Relaxed structures from a DFT study of interstitial H in amorphous In-Ga-Zn oxide (In:Ga:Zn = 1:3:6)

They can include metastable forms and reference structures, such as a clean host or a free molecule. Learned potentials proposed many of the starting structures, and made any amorphous part.

A periodic cell (Ga21HIn7O84Zn42, net moment 1 μB), relaxed in r2SCAN:
155
Lattice="12.5287 0 0 0 12.5287 0 0 0 12.5287" pbc="T T T"
Zn 9.332 4.345 0.008
O 10.461 5.99 0.024
O 4.902 4.168 0.067
O 1.631 5.099 0.112
O 4.644 12.025 0.203
Zn 11.698 1.821 0.251
Zn 3.558 5.549 0.534
In 8.465 8.867 0.525
Ga 9.417 12.167 0.586
O 6.559 1.882 0.847
O 7.354 5.159 0.837
O 10.542 3.186 0.943
O 3.209 9.385 1.007
O 6.607 9.698 0.994
Zn 4.95 8.571 1.286
O 9.696 10.438 1.258
Ga 6.331 3.641 1.35
O 0.155 10.022 1.5
Zn 1.465 8.465 1.642
Zn 4.957 0.758 1.665
O 0.226 0.93 1.685
Zn 1.907 2.081 1.655
O 0.101 6.639 1.734
Zn 1.139 11.724 1.845
Ga 1.218 5.21 2.007
Zn 10.708 6.74 2.004
O 8.793 7.54 2.038
O 9.391 0.637 2.102
O 2.942 5.776 2.328
Ga 11.147 10.176 2.496
O 3.333 1.176 2.58
O 0.99 3.534 2.625
Zn 7.982 5.844 2.572
O 8.131 3.121 2.724
Ga 10.017 3.409 2.668
Zn 7.006 10.752 2.673
O 6.453 12.494 2.656
Ga 7.765 1.248 2.765
O 5.24 3.511 2.779
Zn 11.221 0.779 2.963
O 9.905 5.228 3.027
O 4.996 7.901 3.063
O 10.965 8.55 3.316
Ga 3.487 6.992 3.575
O 1.974 8.095 3.564
O 1.986 11.366 3.623
O 11.37 11.549 3.682
Zn 9.054 8.505 3.821
O 10.994 2.452 3.938
O 7.548 9.644 4.029
Ga 2.81 0.427 4.14
Ga 5.297 4.59 4.173
O 7.01 5.391 4.177
Zn 0.067 8.037 4.411
Zn 5.759 8.967 4.446
O 7.865 1.402 4.647
In 0.637 3.017 4.64
Zn 2.513 9.702 4.608
Zn 7.69 3.408 4.73
O 1.244 1.074 4.917
Zn 10.118 5.653 4.944
O 4.297 5.917 4.853
Zn 0.323 11.699 4.932
O 11.885 6.42 5.109
O 9.06 7.297 5.341
O 4.27 9.906 5.315
O 4.155 0.402 5.41
O 1.731 4.668 5.431
O 0.675 9.633 5.429
O 5.728 3.382 5.643
Zn 7.203 6.681 5.615
O 9.142 4.12 5.794
Zn 10.381 2.566 5.895
Ga 8.074 0.354 6.113
Ga 5.124 1.718 6.215
O 6.361 8.321 6.238
O 11.947 3.628 6.278
Ga 0.216 5.323 6.289
Zn 3.076 5.7 6.362
O 8.717 11.174 6.372
Zn 4.772 11.399 6.462
O 2.998 7.561 6.749
Zn 7.676 9.645 6.712
O 9.628 1.081 6.889
Zn 10.012 7.838 6.925
H 6.351 10.758 6.853
O 6.46 0.646 7.003
Zn 4.54 8.576 7.026
O 12.381 11.762 6.955
Ga 0.235 9.884 7.192
O 7.125 5.818 7.349
Zn 10.395 11.628 7.302
Zn 5.77 4.398 7.414
O 11.04 9.355 7.556
O 10.506 6.108 7.704
In 8.964 4.7 7.813
O 0.73 6.18 7.828
O 4.4 1.998 7.904
O 3.891 4.701 7.86
Zn 0.725 0.584 8.116
O 4.199 10.596 8.134
O 8.557 8.578 8.211
O 1.302 2.523 8.252
Zn 2.053 7.59 8.415
Ga 3.03 3.085 8.45
O 7.129 3.428 8.508
O 1.357 9.411 8.511
Zn 6.192 1.619 8.825
Zn 9.444 1.593 8.799
O 10.142 3.367 8.886
Ga 11.846 6.142 8.972
In 7.126 7.22 8.951
O 5.326 8.169 8.95
O 11.444 0.897 9.14
Zn 2.476 10.785 9.191
O 9.689 11.322 9.269
In 12.095 2.981 9.393
O 1.856 12.502 9.538
In 10.248 9.239 9.577
Ga 5.061 9.849 9.601
Zn 3.997 5.593 9.679
O 7.882 1.021 9.755
O 8.476 5.727 9.808
Zn 7.939 11.637 9.941
Ga 7.282 4.274 10.137
O 2.662 6.825 10.062
O 3.224 3.674 10.244
O 5.907 5.546 10.225
O 11.338 7.442 10.188
O 12.393 4.923 10.286
O 6.47 10.601 10.411
Ga 11.085 12.096 10.35
O 11.717 10.413 10.643
O 5.624 1.907 10.73
O 3.573 9.915 10.773
Zn 9.634 6.701 10.989
O 8.812 8.482 11.095
O 0.309 2.224 11.25
Zn 1.699 0.728 11.273
Zn 1.583 3.66 11.408
O 8.084 3.301 11.455
Zn 3.026 8.056 11.467
Ga 7.273 1.577 11.599
Ga 4.258 2.761 11.555
In 0.019 6.42 11.927
O 10.688 0.295 11.986
Zn 0.382 9.992 12.015
Zn 6.025 5.92 12.139
O 7.877 12.317 12.103
O 1.14 8.178 12.163
Zn 6.257 11.183 12.255
O 2.768 2.05 12.377
Ga 3.322 10.838 12.431
O 1.647 11.597 12.387
O 4.592 7.138 12.485

A periodic cell (Ga21HIn7O84Zn42, net moment 1 μB), relaxed in HSE06:
155
Lattice="12.5287 0 0 0 12.5287 0 0 0 12.5287" pbc="T T T"
Zn 9.32 4.32 -0.001
O 10.461 5.962 0.005
O 4.883 4.168 0.053
O 1.618 5.093 0.111
Zn 11.687 1.816 0.234
O 4.649 11.994 0.22
Zn 3.55 5.547 0.537
In 8.482 8.873 0.539
Ga 9.405 12.18 0.588
O 6.516 1.893 0.815
O 7.346 5.136 0.832
O 10.52 3.167 0.945
O 3.207 9.354 0.961
O 6.621 9.685 0.981
Ga 6.305 3.635 1.337
Zn 4.954 8.557 1.288
O 9.686 10.452 1.261
O 0.146 10.027 1.489
Zn 1.905 2.094 1.642
Zn 1.455 8.464 1.637
Zn 4.963 0.755 1.659
O 0.228 0.937 1.664
O 0.083 6.625 1.727
Zn 1.129 11.727 1.828
Ga 1.214 5.214 2
Zn 10.694 6.718 1.99
O 8.799 7.533 2.029
O 9.391 0.636 2.108
O 2.918 5.82 2.314
Ga 11.144 10.183 2.488
O 3.33 1.185 2.559
O 0.998 3.548 2.633
Zn 7.977 5.834 2.56
Zn 7.021 10.763 2.634
O 8.121 3.104 2.736
Ga 10.003 3.398 2.667
O 6.47 12.509 2.656
Ga 7.785 1.239 2.807
O 5.224 3.55 2.768
Zn 11.236 0.786 2.954
O 9.896 5.214 3.027
O 4.966 7.956 3.089
O 10.964 8.567 3.312
Ga 3.479 7.012 3.573
O 1.968 8.115 3.566
O 1.985 11.381 3.611
O 11.377 11.555 3.665
Zn 9.055 8.505 3.824
O 10.984 2.452 3.93
O 7.555 9.658 3.99
Ga 2.78 0.454 4.111
Ga 5.302 4.609 4.168
O 7.006 5.41 4.178
Zn 0.063 8.061 4.416
Zn 5.77 9.024 4.458
In 0.632 3.037 4.637
Zn 2.528 9.723 4.603
O 7.865 1.403 4.675
Zn 7.687 3.421 4.733
O 4.274 5.913 4.829
O 1.216 1.093 4.878
Zn 10.116 5.657 4.937
Zn 0.318 11.694 4.926
O 11.87 6.455 5.146
O 4.284 9.969 5.333
O 4.101 0.463 5.393
O 1.712 4.678 5.436
O 9.07 7.309 5.354
O 0.685 9.655 5.438
O 5.733 3.386 5.629
Zn 7.214 6.701 5.625
O 9.14 4.122 5.801
Zn 10.37 2.559 5.884
Ga 8.049 0.338 6.125
Ga 5.114 1.734 6.193
O 11.933 3.641 6.247
O 6.381 8.358 6.234
Ga 0.204 5.331 6.294
Zn 3.072 5.71 6.356
O 8.683 11.166 6.392
Zn 4.69 11.478 6.472
O 3.038 7.566 6.758
Zn 7.739 9.596 6.786
O 9.595 1.08 6.895
Zn 10.063 7.798 6.937
O 6.387 0.562 6.954
Zn 4.564 8.604 7.023
O 12.362 11.77 6.954
Ga 0.234 9.903 7.196
O 7.141 5.804 7.348
Zn 10.377 11.638 7.307
Zn 5.776 4.391 7.408
H 6.406 10.717 7.386
O 11.058 9.338 7.57
O 10.532 6.071 7.722
O 3.893 4.692 7.845
In 8.979 4.693 7.813
O 0.741 6.181 7.828
O 4.396 2.01 7.882
Zn 0.718 0.579 8.131
O 4.281 10.596 8.139
O 1.289 2.532 8.255
O 8.604 8.516 8.255
Ga 3.021 3.088 8.438
Zn 2.063 7.611 8.405
O 7.133 3.409 8.49
O 1.388 9.443 8.483
Zn 6.165 1.605 8.811
Zn 9.427 1.595 8.802
O 10.144 3.359 8.887
In 7.138 7.187 8.942
Ga 11.875 6.129 8.981
O 5.366 8.154 8.962
O 11.435 0.888 9.151
Zn 2.516 10.792 9.194
O 9.69 11.3 9.276
In 12.086 2.967 9.4
O 1.897 12.516 9.515
In 10.275 9.226 9.586
Ga 5.094 9.821 9.619
O 7.851 1.005 9.734
Zn 3.996 5.593 9.655
O 8.476 5.711 9.809
Zn 7.943 11.632 9.945
Ga 7.285 4.256 10.114
O 2.69 6.848 10.052
O 3.218 3.675 10.225
O 5.913 5.519 10.21
O 11.354 7.424 10.188
O 12.409 4.905 10.287
O 6.497 10.571 10.428
Ga 11.073 12.083 10.351
O 11.725 10.413 10.635
O 5.6 1.899 10.714
O 3.594 9.917 10.761
Zn 9.643 6.703 10.977
O 8.87 8.494 11.132
O 0.305 2.22 11.24
Zn 1.707 0.726 11.258
O 8.072 3.282 11.432
Zn 1.575 3.669 11.384
Ga 4.248 2.768 11.537
Zn 3.024 8.054 11.482
Ga 7.242 1.576 11.586
In 0.007 6.405 11.936
O 10.677 0.281 11.982
Zn 0.386 9.979 12.01
Zn 6.015 5.895 12.12
O 7.872 12.336 12.103
O 1.122 8.156 12.162
Zn 6.266 11.176 12.253
O 2.762 2.06 12.355
Ga 3.326 10.827 12.42
O 1.659 11.587 12.371
O 4.605 7.122 12.494

A periodic cell (Ga21HIn7O84Zn42, charge -1), relaxed in r2SCAN:
155
Lattice="12.5287 0 0 0 12.5287 0 0 0 12.5287" pbc="T T T"
Zn 9.33 4.316 0.005
O 10.496 5.941 0.028
O 4.894 4.21 0.066
O 1.639 5.11 0.125
Zn 11.706 1.823 0.237
O 4.658 12.041 0.222
Zn 3.564 5.584 0.546
In 8.462 8.905 0.548
Ga 9.419 12.205 0.62
O 6.487 1.928 0.834
O 7.38 5.165 0.827
O 10.538 3.167 0.954
O 3.223 9.395 1.019
O 6.604 9.718 1.007
Zn 4.971 8.594 1.325
O 9.715 10.466 1.265
Ga 6.322 3.672 1.355
O 0.165 10.04 1.501
Zn 1.901 2.12 1.646
Zn 4.953 0.805 1.658
O 0.237 0.953 1.68
O 0.107 6.67 1.742
Zn 1.482 8.495 1.661
Zn 1.147 11.741 1.849
Ga 1.229 5.245 2.02
Zn 10.715 6.747 1.998
O 8.838 7.553 2.038
O 9.411 0.659 2.154
O 2.938 5.858 2.331
Ga 11.157 10.194 2.501
O 3.326 1.22 2.574
O 1.003 3.572 2.645
Zn 7.997 5.874 2.575
Zn 6.989 10.82 2.638
O 6.431 0.031 2.708
O 8.122 3.145 2.728
Ga 10.018 3.413 2.675
Ga 7.779 1.27 2.799
O 5.225 3.612 2.781
Zn 11.254 0.805 2.986
O 9.918 5.232 3.027
O 4.995 7.992 3.13
O 10.99 8.581 3.346
Ga 3.502 7.048 3.601
O 1.99 8.15 3.596
O 2.006 11.38 3.622
O 11.411 11.569 3.676
Zn 9.078 8.547 3.855
O 7.566 9.661 3.918
O 11 2.478 3.957
Ga 2.788 0.464 4.125
Ga 5.333 4.663 4.19
O 7.038 5.465 4.204
Zn 0.089 8.072 4.439
Zn 5.817 9.077 4.503
O 7.893 1.444 4.668
In 0.634 3.046 4.659
Zn 7.71 3.45 4.743
Zn 2.578 9.746 4.651
O 1.201 1.088 4.878
Zn 10.137 5.669 4.937
O 4.291 5.951 4.87
Zn 0.34 11.692 4.949
O 11.915 6.427 5.105
O 9.102 7.307 5.349
O 4.086 0.487 5.419
O 4.33 10.033 5.374
O 1.739 4.676 5.477
O 0.724 9.656 5.466
O 5.764 3.418 5.637
Zn 7.221 6.791 5.652
O 9.166 4.141 5.802
Zn 10.374 2.562 5.922
Ga 8.086 0.292 6.064
Ga 5.147 1.752 6.167
O 8.806 11.141 6.207
O 11.947 3.635 6.309
Ga 0.212 5.337 6.317
O 6.439 8.454 6.286
Zn 3.077 5.748 6.387
Zn 4.767 11.531 6.554
O 3.071 7.61 6.782
O 6.388 0.515 6.878
O 9.585 1.088 6.905
Zn 10.049 7.819 6.939
Zn 7.718 9.753 7.027
O 12.391 11.766 6.97
Zn 4.608 8.655 7.055
Ga 0.259 9.891 7.228
Zn 10.395 11.611 7.256
Zn 5.792 4.417 7.42
O 7.15 5.83 7.354
O 11.084 9.318 7.584
O 10.575 6.07 7.709
In 8.992 4.705 7.825
O 0.778 6.219 7.829
O 4.444 2.018 7.882
O 3.908 4.707 7.858
H 6.908 10.828 8.047
Zn 0.728 0.559 8.161
O 4.276 10.597 8.176
O 1.319 2.514 8.259
O 8.655 8.468 8.301
Ga 3.049 3.083 8.446
Zn 2.109 7.633 8.438
O 7.145 3.404 8.492
O 1.382 9.438 8.552
Zn 6.179 1.602 8.808
Zn 9.387 1.562 8.817
O 10.12 3.329 8.904
Ga 11.907 6.145 8.986
In 7.142 7.191 8.992
O 5.346 8.14 9.003
O 11.437 0.883 9.154
Zn 2.546 10.799 9.205
O 9.673 11.293 9.22
In 12.084 2.959 9.382
Zn 7.728 11.481 9.384
O 1.925 12.526 9.54
In 10.269 9.224 9.614
O 7.81 0.894 9.713
Zn 4.012 5.601 9.677
Ga 5.128 9.837 9.651
O 8.497 5.68 9.831
Ga 7.292 4.226 10.138
O 2.682 6.831 10.087
O 3.233 3.684 10.236
O 5.926 5.514 10.226
O 11.376 7.417 10.217
O 12.448 4.899 10.278
Ga 10.992 12.088 10.348
O 6.54 10.498 10.534
O 5.628 1.954 10.716
O 11.685 10.43 10.68
O 3.603 9.92 10.793
Zn 9.655 6.672 11.009
O 8.862 8.443 11.149
O 0.322 2.232 11.245
Zn 1.714 0.742 11.275
O 8.107 3.239 11.438
Zn 1.573 3.7 11.371
Zn 3.051 8.074 11.487
Ga 7.255 1.532 11.594
Ga 4.264 2.789 11.566
In 0.038 6.436 11.939
O 10.67 0.317 11.987
Zn 0.394 10.012 12.016
Zn 6.04 5.934 12.131
O 1.158 8.197 12.173
O 7.851 12.396 12.245
Zn 6.295 11.228 12.265
O 2.774 2.075 12.377
Ga 3.345 10.848 12.442
O 1.666 11.609 12.391
O 4.627 7.162 12.511

A periodic cell (Ga21HIn7O84Zn42, charge -1), relaxed in HSE06:
155
Lattice="12.5287 0 0 0 12.5287 0 0 0 12.5287" pbc="T T T"
O 4.866 4.228 0.048
O 10.486 5.926 0.006
O 1.617 5.107 0.121
Zn 11.705 1.816 0.238
O 4.663 12.006 0.249
Zn 3.545 5.594 0.541
In 8.479 8.914 0.563
Ga 9.41 12.219 0.627
O 6.395 1.956 0.761
O 7.357 5.151 0.83
O 10.528 3.156 0.958
O 3.216 9.38 1.003
O 6.621 9.712 1
Ga 6.286 3.672 1.337
Zn 4.971 8.592 1.32
O 9.703 10.482 1.282
O 0.157 10.043 1.499
Zn 4.969 0.803 1.656
O 0.256 0.957 1.672
Zn 1.923 2.122 1.655
O 0.082 6.651 1.732
Zn 1.473 8.492 1.654
Zn 1.147 11.737 1.847
Ga 1.215 5.243 2.011
Zn 10.695 6.718 1.982
O 8.836 7.547 2.031
O 9.436 0.655 2.167
O 2.909 5.882 2.315
Ga 11.157 10.204 2.503
O 3.341 1.215 2.581
Zn 7.989 5.863 2.563
Zn 7.003 10.821 2.621
O 6.478 0.048 2.692
O 8.117 3.111 2.735
Ga 10.007 3.4 2.675
O 1.018 3.578 2.656
O 5.208 3.638 2.769
Ga 7.833 1.246 2.87
Zn 11.286 0.812 2.986
O 9.9 5.215 3.029
O 4.975 8.006 3.13
O 10.983 8.601 3.349
Ga 3.491 7.052 3.588
O 1.981 8.152 3.594
O 2.009 11.389 3.629
O 11.431 11.575 3.672
Zn 9.075 8.547 3.856
O 7.558 9.661 3.91
O 11 2.479 3.95
Ga 2.789 0.469 4.125
Ga 5.329 4.665 4.186
O 7.03 5.463 4.201
Zn 0.078 8.082 4.441
Zn 5.813 9.074 4.508
Zn 2.574 9.747 4.644
O 7.919 1.445 4.713
In 0.645 3.055 4.66
Zn 7.708 3.462 4.746
O 4.272 5.944 4.843
O 1.21 1.106 4.87
Zn 10.143 5.668 4.937
Zn 0.347 11.69 4.956
O 11.92 6.429 5.111
O 4.088 0.489 5.416
O 9.111 7.308 5.353
O 4.326 10.03 5.379
O 1.741 4.667 5.49
O 0.724 9.659 5.478
O 5.759 3.412 5.623
Zn 7.241 6.783 5.658
O 9.165 4.14 5.813
Zn 10.374 2.562 5.911
Ga 8.092 0.295 6.107
Ga 5.141 1.752 6.165
O 8.808 11.147 6.22
O 11.946 3.645 6.277
Ga 0.218 5.338 6.314
O 6.445 8.445 6.284
Zn 3.089 5.742 6.384
Zn 4.753 11.53 6.553
O 3.091 7.595 6.799
O 6.385 0.528 6.884
O 9.594 1.091 6.925
Zn 10.051 7.81 6.956
Zn 7.723 9.746 7.033
O 12.392 11.767 6.978
Zn 4.614 8.658 7.059
Ga 0.256 9.898 7.234
Zn 10.397 11.617 7.269
Zn 5.796 4.401 7.415
O 7.159 5.816 7.354
O 11.09 9.312 7.599
O 10.568 6.062 7.719
In 9 4.699 7.829
O 0.764 6.22 7.828
O 4.43 2.025 7.865
O 3.913 4.696 7.855
H 6.897 10.834 8.041
Zn 0.722 0.564 8.18
O 4.289 10.595 8.18
O 1.306 2.525 8.273
O 8.66 8.465 8.316
Ga 3.041 3.083 8.443
Zn 2.099 7.634 8.434
O 7.155 3.405 8.488
O 1.39 9.449 8.541
Zn 6.178 1.604 8.795
Zn 9.394 1.574 8.831
O 10.134 3.338 8.91
Ga 11.901 6.14 8.986
In 7.145 7.181 8.965
O 5.378 8.15 9.007
O 11.438 0.885 9.181
Zn 2.559 10.8 9.203
O 9.68 11.288 9.229
In 12.085 2.958 9.407
Zn 7.735 11.487 9.389
O 1.935 12.527 9.539
In 10.279 9.227 9.619
O 7.812 0.898 9.714
Zn 4.008 5.59 9.668
Ga 5.138 9.837 9.653
O 8.49 5.691 9.826
Ga 7.293 4.235 10.125
O 2.698 6.838 10.08
O 3.231 3.676 10.229
O 5.93 5.511 10.216
O 11.377 7.415 10.211
O 12.439 4.9 10.276
Ga 10.989 12.082 10.359
O 6.538 10.514 10.531
O 5.612 1.95 10.683
O 11.685 10.43 10.681
O 3.613 9.92 10.791
Zn 9.652 6.692 10.998
O 8.903 8.473 11.18
Zn 1.724 0.738 11.278
O 0.324 2.234 11.252
O 8.093 3.243 11.423
Zn 1.588 3.691 11.375
Zn 3.044 8.076 11.486
Ga 7.231 1.543 11.578
Ga 4.274 2.788 11.559
In 0.023 6.424 11.937
O 10.667 0.304 11.996
Zn 0.395 10.004 12.017
Zn 6.022 5.925 12.12
O 1.14 8.178 12.171
Zn 6.307 11.23 12.263
O 7.844 12.428 12.263
O 2.783 2.08 12.371
Ga 3.348 10.837 12.44
O 1.676 11.599 12.389
Zn 9.33 4.295 12.521
O 4.624 7.16 12.513

A periodic cell (Ga21HIn7O84Zn42, charge +1), relaxed in r2SCAN:
155
Lattice="12.5287 0 0 0 12.5287 0 0 0 12.5287" pbc="T T T"
Zn 9.277 4.296 0.021
O 4.84 4.186 0.143
O 1.59 5.096 0.141
O 10.43 5.948 0.052
Zn 11.665 1.82 0.238
O 4.633 12.032 0.201
Zn 3.498 5.597 0.541
In 8.445 8.857 0.492
Ga 9.387 12.167 0.608
O 7.333 5.094 0.832
O 6.54 1.861 0.911
O 10.503 3.167 0.966
O 3.205 9.405 1.03
O 6.612 9.672 1.088
Zn 4.926 8.561 1.333
O 9.661 10.429 1.262
Ga 6.258 3.623 1.386
O 0.127 10.033 1.506
Zn 4.921 0.718 1.706
O 0.171 0.921 1.674
Zn 1.842 2.098 1.657
Zn 1.47 8.503 1.673
O 0.064 6.631 1.793
Zn 1.118 11.734 1.816
Ga 1.199 5.209 2.043
Zn 10.665 6.726 1.993
O 8.742 7.527 2.031
O 9.362 0.633 2.12
O 2.92 5.786 2.354
Ga 11.118 10.177 2.498
O 3.281 1.175 2.552
O 0.934 3.536 2.644
Zn 7.931 5.824 2.557
Ga 9.984 3.394 2.689
Zn 7.019 10.721 2.749
O 6.429 12.458 2.693
Ga 7.727 1.233 2.769
O 8.107 3.104 2.782
O 5.226 3.441 2.848
Zn 11.204 0.778 2.984
O 9.871 5.227 3.05
O 4.959 7.916 3.123
O 10.937 8.538 3.307
Ga 3.454 6.987 3.624
O 1.949 8.11 3.593
O 1.947 11.376 3.606
O 11.305 11.539 3.704
Zn 9.03 8.472 3.784
O 10.943 2.448 3.977
Ga 2.728 0.461 4.116
Ga 5.251 4.573 4.198
O 6.966 5.384 4.174
O 7.583 9.675 4.171
Zn 0.057 8.064 4.401
Zn 5.718 9.005 4.491
Zn 2.525 9.731 4.63
O 7.862 1.349 4.674
In 0.583 3.067 4.667
Zn 7.645 3.385 4.746
O 1.152 1.11 4.859
Zn 9.977 5.692 4.926
O 4.236 5.873 4.889
Zn 0.306 11.68 4.895
O 11.669 6.631 5.348
O 4.278 10.02 5.333
O 4.003 0.48 5.438
O 1.552 4.845 5.363
O 8.953 7.398 5.433
O 0.674 9.657 5.431
Zn 7.073 6.618 5.647
O 5.733 3.368 5.675
O 9.076 4.153 5.82
Zn 10.3 2.6 5.9
Ga 7.946 0.312 6.14
Ga 5.055 1.731 6.208
O 6.286 8.281 6.241
O 11.881 3.64 6.31
Ga 0.069 5.374 6.359
Zn 2.967 5.74 6.387
Zn 7.965 9.189 6.463
Zn 4.708 11.496 6.501
O 8.459 11.082 6.618
O 2.996 7.617 6.743
Zn 10.389 7.676 6.789
O 6.274 0.466 6.935
O 0.001 11.82 6.947
O 9.457 1.114 6.958
Zn 4.535 8.631 7.078
Ga 0.276 9.922 7.204
O 7.116 5.774 7.402
Zn 5.763 4.361 7.458
O 11.177 9.208 7.593
H 8.746 11.123 7.553
Zn 10.757 12.318 7.571
O 3.873 4.726 7.85
In 8.985 4.755 7.848
O 10.635 5.992 7.785
O 4.362 2.038 7.913
O 0.797 6.163 7.863
Zn 0.999 0.572 8.136
O 1.298 2.548 8.225
O 8.658 8.459 8.21
O 4.401 10.537 8.152
Zn 2.063 7.665 8.42
Ga 3 3.148 8.487
O 7.168 3.31 8.523
O 1.439 9.512 8.513
Zn 8.87 1.865 8.786
O 10.093 3.265 8.84
Zn 5.939 1.518 8.921
In 7.171 7.215 8.987
O 5.328 8.06 9.036
O 11.639 0.735 9.107
Ga 11.967 6.098 9.067
Zn 2.631 10.814 9.191
O 9.666 11.341 9.189
In 12.037 2.875 9.352
O 2.178 0.064 9.533
In 10.267 9.183 9.513
Zn 3.994 5.664 9.659
Ga 5.137 9.755 9.675
O 7.61 0.878 9.753
O 8.469 5.657 9.842
O 2.631 6.857 10.066
Zn 7.962 11.546 10.056
Ga 7.244 4.213 10.152
O 5.881 5.463 10.245
O 3.165 3.734 10.267
O 12.406 4.807 10.329
O 11.386 7.386 10.255
Ga 11.043 12.066 10.374
O 6.552 10.428 10.547
O 11.627 10.373 10.682
O 5.536 1.979 10.808
O 3.616 9.899 10.793
Zn 9.65 6.66 10.991
O 8.822 8.434 11.077
O 0.265 2.164 11.215
Zn 1.713 0.732 11.262
O 8.088 3.198 11.42
Zn 1.458 3.704 11.357
Zn 3.008 8.064 11.486
Ga 4.152 2.826 11.604
Ga 7.168 1.54 11.653
O 10.61 0.316 11.96
In 12.52 6.422 12.005
Zn 0.351 9.966 12.017
Zn 5.984 5.888 12.147
O 7.841 12.303 12.127
O 1.135 8.174 12.213
Zn 6.234 11.135 12.336
O 1.622 11.58 12.349
O 2.682 2.082 12.393
Ga 3.309 10.842 12.429
O 4.588 7.145 12.505

A periodic cell (Ga21HIn7O84Zn42, charge +1), relaxed in HSE06:
155
Lattice="12.5287 0 0 0 12.5287 0 0 0 12.5287" pbc="T T T"
Zn 9.276 4.281 0.012
O 10.424 5.935 0.03
O 4.826 4.176 0.132
O 1.573 5.095 0.133
Zn 11.659 1.813 0.238
O 4.638 12.002 0.226
Zn 3.49 5.584 0.544
In 8.463 8.867 0.508
Ga 9.38 12.174 0.611
O 7.316 5.084 0.835
O 6.526 1.868 0.899
O 10.492 3.16 0.971
O 3.202 9.386 1.008
O 6.627 9.665 1.079
Zn 4.928 8.551 1.328
O 9.652 10.443 1.279
Ga 6.239 3.618 1.375
O 0.119 10.037 1.502
Zn 4.934 0.706 1.714
O 0.18 0.926 1.67
Zn 1.855 2.1 1.666
Zn 1.463 8.502 1.664
O 0.044 6.617 1.775
Zn 1.113 11.733 1.815
Ga 1.187 5.209 2.028
Zn 10.651 6.702 1.978
O 8.746 7.523 2.024
O 9.367 0.635 2.121
O 2.893 5.808 2.34
Zn 7.929 5.812 2.55
Ga 11.119 10.184 2.502
O 3.292 1.174 2.56
Ga 9.977 3.389 2.69
O 0.944 3.546 2.652
Zn 7.036 10.72 2.733
O 6.454 12.463 2.701
Ga 7.747 1.229 2.795
O 8.107 3.093 2.792
O 5.215 3.469 2.838
Zn 11.214 0.783 2.981
O 9.864 5.219 3.056
O 4.941 7.932 3.126
O 10.937 8.554 3.311
Ga 3.445 6.992 3.61
O 1.943 8.114 3.591
O 1.949 11.389 3.612
O 11.318 11.546 3.7
Zn 9.031 8.467 3.783
O 10.943 2.45 3.969
Ga 2.728 0.47 4.118
Ga 5.254 4.579 4.198
O 6.963 5.386 4.176
O 7.579 9.671 4.162
Zn 0.051 8.081 4.409
Zn 5.719 9.001 4.5
Zn 2.524 9.737 4.62
O 7.877 1.349 4.691
In 0.591 3.076 4.663
Zn 7.645 3.39 4.75
O 1.16 1.129 4.853
Zn 9.993 5.687 4.931
O 4.222 5.871 4.863
Zn 0.309 11.683 4.901
O 4.277 10.016 5.34
O 3.998 0.486 5.442
O 1.565 4.827 5.379
O 11.681 6.63 5.356
O 8.968 7.403 5.438
O 0.678 9.667 5.442
O 5.726 3.363 5.667
Zn 7.101 6.615 5.652
O 9.075 4.154 5.831
Zn 10.3 2.604 5.886
Ga 7.948 0.318 6.154
Ga 5.051 1.73 6.209
O 6.299 8.274 6.244
O 11.878 3.658 6.275
Ga 0.088 5.374 6.356
Zn 2.986 5.737 6.383
Zn 7.974 9.188 6.468
Zn 4.7 11.497 6.499
O 8.449 11.09 6.631
O 3.016 7.602 6.766
Zn 10.407 7.67 6.797
O 6.273 0.475 6.932
O 9.459 1.117 6.964
O 12.523 11.826 6.953
Zn 4.544 8.634 7.078
Ga 0.272 9.934 7.209
O 7.126 5.759 7.401
Zn 5.767 4.347 7.454
O 11.181 9.211 7.603
H 8.744 11.123 7.56
Zn 10.753 12.319 7.586
O 3.876 4.711 7.847
O 10.623 5.992 7.795
O 4.354 2.04 7.907
In 8.993 4.752 7.852
O 0.781 6.168 7.864
Zn 0.987 0.58 8.151
O 1.281 2.557 8.239
O 8.664 8.463 8.223
O 4.411 10.538 8.157
Zn 2.054 7.668 8.421
Ga 2.991 3.144 8.481
O 7.171 3.31 8.525
O 1.442 9.522 8.503
Zn 8.864 1.877 8.78
O 10.097 3.274 8.85
Zn 5.928 1.515 8.926
In 7.178 7.212 8.95
O 5.36 8.069 9.04
O 11.628 0.737 9.121
Ga 11.959 6.091 9.066
Zn 2.644 10.811 9.192
O 9.666 11.337 9.193
In 12.028 2.871 9.373
O 2.17 0.058 9.534
In 10.277 9.185 9.517
Zn 3.988 5.652 9.648
Ga 5.146 9.755 9.674
O 7.609 0.889 9.757
O 8.458 5.675 9.836
Ga 7.249 4.225 10.141
O 2.649 6.864 10.062
Zn 7.961 11.562 10.057
O 5.876 5.447 10.241
O 11.389 7.381 10.25
O 3.16 3.722 10.257
O 12.4 4.805 10.324
Ga 11.037 12.06 10.378
O 6.553 10.44 10.538
O 11.628 10.375 10.677
O 5.515 1.949 10.811
O 3.628 9.899 10.792
Zn 9.646 6.682 10.984
O 8.866 8.468 11.109
O 0.259 2.165 11.218
Zn 1.715 0.729 11.266
O 8.07 3.204 11.41
Zn 1.459 3.702 11.352
Zn 3.007 8.062 11.49
Ga 7.155 1.546 11.649
Ga 4.146 2.821 11.593
O 10.608 0.301 11.964
In 12.509 6.416 12.001
Zn 0.352 9.962 12.014
Zn 5.97 5.873 12.137
O 7.84 12.316 12.129
O 1.12 8.16 12.207
Zn 6.243 11.13 12.329
O 2.677 2.089 12.388
Ga 3.312 10.831 12.427
O 1.632 11.572 12.351
O 4.584 7.13 12.513
